Relaxed surfaces of GeFeMg3O6 (C2)

Miller indices refer to the conventional cell with roughly a = 5.2 Å, b = 8.9 Å, c = 5.2 Å, beta = 109.5°. A slab's termination, or an adsorbate's site, needn't be the most stable one. Unless it was free, the lattice is the bulk crystal's, which may come from another functional.

A (10-1) slab (10 Fe, 10 Ge, 30 Mg and 60 O atoms), relaxed in r2SCAN:
110
Lattice="10.4106 0 0 -3.8773 9.8613 0 0 0 23.4908" pbc="T T F"
O 6.025 1.245 7.084
O -1.119 6.176 7.084
O -0.219 2.231 7.308
O 3.048 7.161 7.308
O 2.122 0.616 7.431
Mg 5.546 3.316 7.405
O 5.389 5.546 7.431
Mg -1.598 8.247 7.405
Fe 4.14 0.879 7.45
Mg 8.146 1.499 7.454
O 3.483 2.817 7.506
Mg -0.785 4.181 7.519
Fe 7.407 5.81 7.45
Mg 1.002 6.43 7.454
O 6.749 7.748 7.506
Mg 2.482 9.111 7.519
Ge 1.614 2.476 7.55
O 1.193 4.376 7.58
Ge 4.881 7.406 7.55
O 4.46 9.306 7.58
O 7.655 3.612 7.655
O 0.511 8.543 7.655
O 1.609 2.399 9.407
O 4.875 7.33 9.407
O 8.071 1.699 9.534
O 5.692 3.342 9.455
O 0.927 6.629 9.534
O -1.452 8.273 9.455
Mg 1.918 0.361 9.58
Mg 3.71 2.727 9.609
Ge 7.595 3.624 9.55
O -0.91 3.991 9.64
Mg 1.192 4.486 9.607
Mg 5.184 5.292 9.58
Mg 6.977 7.657 9.609
Ge 0.451 8.555 9.55
O 2.356 8.922 9.64
Mg 4.459 9.417 9.607
O 3.92 0.593 9.676
Fe -0.351 1.971 9.672
O 7.187 5.523 9.676
Fe 2.915 6.901 9.672
O 3.236 4.795 9.895
O 6.503 9.725 9.895
O 7.583 3.541 11.446
O 0.439 8.472 11.446
O 1.261 4.508 11.644
O 4.527 9.438 11.644
Mg 3.908 0.697 11.733
Mg 7.888 1.523 11.742
O 3.646 2.841 11.708
Mg -0.734 3.914 11.742
Ge 3.177 4.784 11.743
Mg 7.175 5.628 11.733
Mg 0.744 6.454 11.742
O 6.913 7.771 11.708
Mg 2.533 8.844 11.742
Ge 6.444 9.714 11.743
O 1.83 0.209 11.799
O -0.527 1.772 11.832
Fe 5.638 3.123 11.811
O 5.096 5.139 11.799
O 2.74 6.703 11.832
Fe -1.506 8.054 11.811
O 5.944 1.037 12.052
O -1.2 5.967 12.052
O 3.153 4.7 13.613
O 6.419 9.631 13.613
O 4.012 0.703 13.82
O -0.786 4.032 13.848
O 7.279 5.634 13.82
O 2.481 8.962 13.848
Mg 1.975 0.123 13.885
Ge 5.912 1.045 13.92
O 7.819 1.4 13.933
Mg -0.532 1.879 13.858
Mg 3.454 2.658 13.877
Mg 5.242 5.053 13.885
Ge -1.232 5.976 13.92
O 0.675 6.33 13.933
Mg 2.734 6.81 13.858
Mg 6.721 7.588 13.877
O 5.443 2.94 14.012
Fe 1.208 4.293 14.008
O -1.701 7.871 14.012
Fe 4.474 9.224 14.008
O 1.503 2.175 14.103
O 4.77 7.106 14.103
O 5.939 0.969 15.818
O -1.205 5.899 15.818
O -0.475 1.908 15.917
Ge 1.441 2.153 15.946
O 2.791 6.839 15.917
Ge 4.708 7.084 15.946
O 1.808 0.278 15.995
Fe 3.833 0.393 16.043
Mg 7.987 1.398 16.005
Mg -0.993 3.84 15.965
O 5.074 5.208 15.995
Fe 7.1 5.324 16.043
Mg 0.843 6.329 16.005
Mg 2.274 8.771 15.965
O 3.358 2.377 16.063
Mg 5.37 3.095 16.073
O 1.034 4.003 16.109
O 6.625 7.308 16.063
Mg -1.774 8.026 16.073
O 4.301 8.933 16.109
O 7.453 3.426 16.4
O 0.309 8.357 16.4

A (110) slab (4 Fe, 4 Ge, 12 Mg and 24 O atoms), relaxed in r2SCAN with the first 22 atoms held:
44
Lattice="5.1193 0 0 -0.9202 5.0445 0 0 0 30.4192" pbc="T T F"
O 2.797 1.701 11.434
Mg 1.132 0.563 11.581
O 3.557 4.687 12.127
Mg 1.893 3.317 12.326
O 0.17 2.129 12.82
Ge 3.642 1.047 13.048
O 1.12 4.969 13.263
Mg -0.596 3.818 13.829
O 2.881 2.471 13.965
Fe 1.077 1.46 14.494
O 4.407 0.386 14.711
O -0.022 3.125 15.708
Mg 3.433 1.987 15.855
O 1.658 1.066 16.401
Mg 4.194 4.741 16.6
O 2.47 3.553 17.095
Ge 0.824 2.47 17.322
O 4.341 1.348 17.537
Mg 2.625 0.197 18.103
O 0.062 3.895 18.239
Fe 3.377 2.884 18.768
O 1.588 1.81 18.985
O 0.3 0.332 7.166
Mg 2.821 4.426 7.442
O 1.224 3.317 7.835
Mg -0.261 1.973 8.074
O 2.826 0.827 8.422
Ge 0.31 4.707 8.629
O 3.883 3.516 8.877
Mg 2.211 2.458 9.515
O 0.487 1.034 9.721
Fe 3.793 0.193 10.228
O 1.245 4.079 10.404
O 2.274 4.54 19.999
Mg 0.635 3.388 20.136
O 3.957 2.49 20.642
Mg 2.246 1.093 20.855
O 0.532 0.005 21.351
Ge 3.176 3.908 21.631
O 1.569 2.726 21.843
Mg 4.765 1.575 22.284
O 3.202 0.22 22.546
Fe 0.672 4.222 23.023
O 4.163 3.265 23.137
